Relaxed structures from a DFT study of the aqueous half-reaction [CuF2(H2O)4] + e⁻ ⇌ [CuF2(H2O)2]⁻ + 2 H2O

They can include metastable forms and fragments. Learned potentials proposed many of the starting structures.

A dissolved species (1 Cu and 2 F atoms, charge -1, singlet), relaxed in B3LYP-D4 in a continuum of water:
3
pbc="F F F"
Cu 0 0 -0.002
F -0.637 1.667 0.435
F 0.637 -1.668 -0.433

A dissolved species with 12 outer waters (1 Cu, 2 F, 24 H and 12 O atoms, charge -1, singlet), relaxed in B3LYP-D4 in a continuum of water:
39
pbc="F F F"
Cu -0.253 -1.156 1.754
F -0.745 0.47 2.508
F 0.17 -2.794 0.975
O -0.608 1.175 -1.606
H -1.3 0.489 -1.461
H 0.23 0.69 -1.771
O 2.706 1.423 0.407
H 1.814 1.814 0.597
H 3.286 2.182 0.241
O -1.837 -3.181 -0.838
H -1.158 -3.1 -0.133
H -1.307 -3.372 -1.648
O -3.246 0.657 1.361
H -2.381 0.629 1.821
H -3.076 0.2 0.508
O 1.799 -2.681 -1.202
H 1.259 -2.709 -0.383
H 1.892 -1.722 -1.408
O -0.074 -3.62 -2.952
H -0.186 -2.965 -3.658
H 0.664 -3.267 -2.388
O 1.235 5.993 2.786
H 1.978 6.146 2.184
H 0.54 5.574 2.222
O 1.94 0.016 -1.792
H 2.321 0.539 -1.038
H 2.473 0.247 -2.568
O 0.136 2.277 0.773
H -0.204 1.913 -0.086
H -0.196 1.648 1.459
O -2.661 -0.617 -1.089
H -2.387 -1.572 -1.015
H -3.37 -0.6 -1.749
O 0.879 -4.894 2.505
H 1.202 -5.566 1.888
H 0.624 -4.135 1.934
O -0.76 4.784 1.316
H -0.942 5.216 0.469
H -0.458 3.868 1.08

A dissolved species with 12 outer waters (1 Cu, 2 F, 28 H and 14 O atoms, charge -1, singlet), relaxed in B3LYP-D4 in a continuum of water:
45
pbc="F F F"
Cu -0.333 0.914 0.122
F 1.646 1.65 1.247
F -0.494 -1.048 -0.766
O -1.453 0.825 1.853
H -0.931 1.256 2.573
H -1.658 -0.104 2.148
O -0.053 2.173 -1.496
H 0.558 2.882 -1.172
H 0.405 1.748 -2.272
O -2.208 -1.694 2.411
H -2.571 -1.771 1.498
H -1.435 -2.308 2.442
O 0.027 -3.32 2.54
H 0.576 -3.037 1.762
H -0.166 -4.257 2.387
O 1.754 3.763 -0.244
H 1.772 3.002 0.403
H 1.386 4.511 0.25
O 1.424 -2.379 0.402
H 0.689 -1.862 -0.024
H 2.049 -1.694 0.752
O 0.573 -1.555 -3.102
H 0.114 -1.372 -2.241
H 1.33 -2.125 -2.84
O -2.734 2.727 -1.845
H -2.991 2.375 -2.711
H -1.762 2.564 -1.784
O -3.044 -1.484 -0.245
H -3.392 -0.57 -0.14
H -2.097 -1.345 -0.502
O 1.16 1.022 -3.606
H 2.118 1.157 -3.556
H 1.026 0.044 -3.466
O -3.769 1.214 0.265
H -3.436 1.747 -0.496
H -3.035 1.239 0.914
O 0.344 2.116 3.436
H 0.937 1.954 2.649
H 0.725 1.593 4.157
O 3.118 -0.464 1.361
H 3.866 -0.335 0.76
H 2.582 0.378 1.3
O 2.625 -3.117 -1.959
H 2.234 -2.941 -1.066
H 2.521 -4.071 -2.096
